Relaxed structures: P4/nmm ThOS(001) on P63/mmc MoSe2(0001)

3 cells of ThOS(001) on 5 of MoSe2(0001), with [110] along [1-100]; the film is strained by +2.2% and −1.7% in the plane and −0.1% along its normal. The learned potential PET-MAD placed the film on the substrate, for up to three pairs of terminations. DFT then relaxed up to 6 Å on each side of the interface, with the rest of the substrate held and the rest of the film rigid, and the same atoms of each slab alone.

The interface (20 Mo, 24 O, 24 S, 40 Se and 24 Th atoms), relaxed in r2SCAN+rVV10:
132
Lattice="0 5.733 0 -8.2749 -2.8665 0 0 0 64.8" pbc="T T F"
Se -6.615 -1.911 6.717
Se -8.27 0.955 6.717
Se -4.96 0.955 6.717
Se -1.65 0.955 6.717
Se -3.305 3.822 6.717
Mo -8.272 -0.956 8.371
Mo -4.962 -0.956 8.371
Mo -6.617 1.91 8.371
Mo -3.307 1.91 8.371
Mo -1.652 4.777 8.371
Se -6.617 -1.912 10.02
Se -8.273 0.954 10.02
Se -4.963 0.954 10.02
Se -1.653 0.954 10.02
Se -3.308 3.821 10.02
Se -4.965 -0.956 13.305
Se -6.62 1.911 13.305
Se -3.31 1.911 13.305
Se 0 1.911 13.305
Se -1.655 4.777 13.305
Mo -6.62 -1.911 14.964
Mo -4.965 0.956 14.964
Mo -1.655 0.956 14.964
Mo -3.31 3.822 14.964
Mo 0 3.822 14.964
Se -4.965 -0.956 16.624
Se -6.62 1.911 16.624
Se -3.31 1.911 16.624
Se 0 1.911 16.624
Se -1.655 4.777 16.624
Se -6.62 -1.911 19.868
Se -4.965 0.956 19.868
Se -1.655 0.956 19.868
Se -3.31 3.822 19.868
Se 0 3.822 19.868
Mo -4.965 -0.956 21.527
Mo -6.62 1.911 21.527
Mo -3.31 1.911 21.527
Mo 0 1.911 21.527
Mo -1.655 4.777 21.527
Se -6.62 -1.911 23.187
Se -4.965 0.956 23.187
Se -1.655 0.956 23.187
Se -3.31 3.822 23.187
Se 0 3.822 23.187
Se -4.959 -0.951 26.41
Se -6.618 1.917 26.409
Se -3.305 1.909 26.414
Se -0.002 1.915 26.41
Se -1.655 4.775 26.414
Mo -6.618 -1.9 28.061
Mo -8.273 0.96 28.067
Mo -4.963 0.96 28.066
Mo -1.652 0.952 28.071
Mo -3.31 3.818 28.071
Se -8.272 -0.95 29.721
Se -4.964 -0.948 29.721
Se -6.618 1.93 29.717
Se -3.306 1.9 29.726
Se -1.655 4.766 29.726
S -6.666 0.483 32.987
S -1.149 0.521 32.991
S -3.907 3.384 32.991
Th -3.907 0.504 34.125
Th -6.666 3.377 34.128
Th -1.149 3.37 34.125
O -8.045 -0.927 35.473
O -5.286 -0.927 35.472
O -8.044 1.938 35.464
O -5.287 1.938 35.464
O -2.528 1.941 35.469
O -2.528 4.807 35.469
Th -6.666 0.507 36.806
Th -1.149 0.506 36.806
Th -3.907 3.372 36.806
S -3.907 0.506 37.892
S -6.666 3.372 37.892
S -1.149 3.372 37.892
S -6.665 0.505 39.763
S -1.149 0.505 39.763
S -3.907 3.372 39.763
Th -3.907 0.505 40.854
Th -6.666 3.371 40.854
Th -1.149 3.371 40.854
O -8.045 -0.927 42.202
O -5.288 -0.928 42.202
O -8.046 1.939 42.202
O -5.286 1.939 42.202
O -2.529 1.939 42.202
O -2.528 4.806 42.202
Th -6.665 0.507 43.549
Th -1.149 0.507 43.549
Th -3.907 3.373 43.549
S -3.907 0.506 44.642
S -6.666 3.372 44.642
S -1.149 3.372 44.642
S -6.665 0.505 46.512
S -1.149 0.505 46.512
S -3.907 3.372 46.512
Th -3.907 0.505 47.603
Th -6.666 3.371 47.603
Th -1.149 3.371 47.603
O -8.045 -0.927 48.951
O -5.288 -0.928 48.951
O -8.046 1.939 48.951
O -5.286 1.939 48.951
O -2.529 1.939 48.951
O -2.528 4.806 48.951
Th -6.665 0.507 50.298
Th -1.149 0.507 50.298
Th -3.907 3.373 50.298
S -3.907 0.506 51.391
S -6.666 3.372 51.391
S -1.149 3.372 51.391
S -6.665 0.505 53.261
S -1.149 0.505 53.261
S -3.907 3.372 53.261
Th -3.907 0.505 54.348
Th -6.665 3.372 54.348
Th -1.149 3.372 54.348
O -8.043 -0.928 55.684
O -5.284 -0.928 55.683
O -8.042 1.938 55.683
O -5.284 1.938 55.684
O -2.526 1.938 55.683
O -2.526 4.805 55.684
Th -6.666 0.501 57.008
Th -1.149 0.501 57.008
Th -3.907 3.368 57.008
S -3.909 0.51 58.139
S -6.667 3.376 58.139
S -1.15 3.376 58.139

The strained slab of P4/nmm ThOS(001) alone (24 O, 24 S and 24 Th atoms), relaxed in r2SCAN+rVV10:
72
Lattice="0 5.733 0 -8.2749 -2.8665 0 0 0 38.4" pbc="T T F"
S -6.666 0.505 6.595
S -1.149 0.505 6.595
S -3.907 3.371 6.595
Th -3.907 0.503 7.746
Th -6.666 3.369 7.746
Th -1.149 3.369 7.746
O -8.044 -0.93 9.091
O -5.286 -0.929 9.091
O -8.044 1.937 9.091
O -5.286 1.937 9.091
O -2.527 1.937 9.091
O -2.527 4.803 9.091
Th -6.665 0.503 10.428
Th -1.148 0.503 10.428
Th -3.907 3.37 10.428
S -3.907 0.503 11.515
S -6.665 3.37 11.515
S -1.148 3.37 11.515
S -6.665 0.503 13.385
S -1.148 0.503 13.385
S -3.906 3.369 13.385
Th -3.907 0.502 14.477
Th -6.665 3.369 14.477
Th -1.148 3.369 14.477
O -8.044 -0.93 15.824
O -5.287 -0.93 15.824
O -8.045 1.937 15.824
O -5.286 1.937 15.824
O -2.529 1.937 15.824
O -2.527 4.803 15.824
Th -6.665 0.504 17.172
Th -1.148 0.504 17.172
Th -3.906 3.371 17.172
S -3.907 0.503 18.264
S -6.665 3.37 18.264
S -1.148 3.37 18.264
S -6.665 0.503 20.134
S -1.148 0.503 20.134
S -3.906 3.369 20.134
Th -3.907 0.502 21.226
Th -6.665 3.369 21.226
Th -1.148 3.369 21.226
O -8.044 -0.93 22.573
O -5.287 -0.93 22.573
O -8.045 1.937 22.573
O -5.286 1.937 22.573
O -2.529 1.937 22.573
O -2.527 4.803 22.573
Th -6.665 0.504 23.921
Th -1.148 0.504 23.921
Th -3.906 3.371 23.921
S -3.907 0.503 25.013
S -6.665 3.37 25.013
S -1.148 3.37 25.013
S -6.665 0.503 26.883
S -1.148 0.503 26.883
S -3.906 3.369 26.883
Th -3.906 0.503 27.971
Th -6.665 3.369 27.971
Th -1.148 3.369 27.971
O -8.042 -0.93 29.307
O -5.283 -0.931 29.305
O -8.041 1.936 29.305
O -5.284 1.936 29.307
O -2.525 1.936 29.305
O -2.525 4.803 29.307
Th -6.665 0.499 30.631
Th -1.148 0.499 30.631
Th -3.907 3.366 30.631
S -3.908 0.507 31.761
S -6.666 3.374 31.761
S -1.149 3.374 31.761
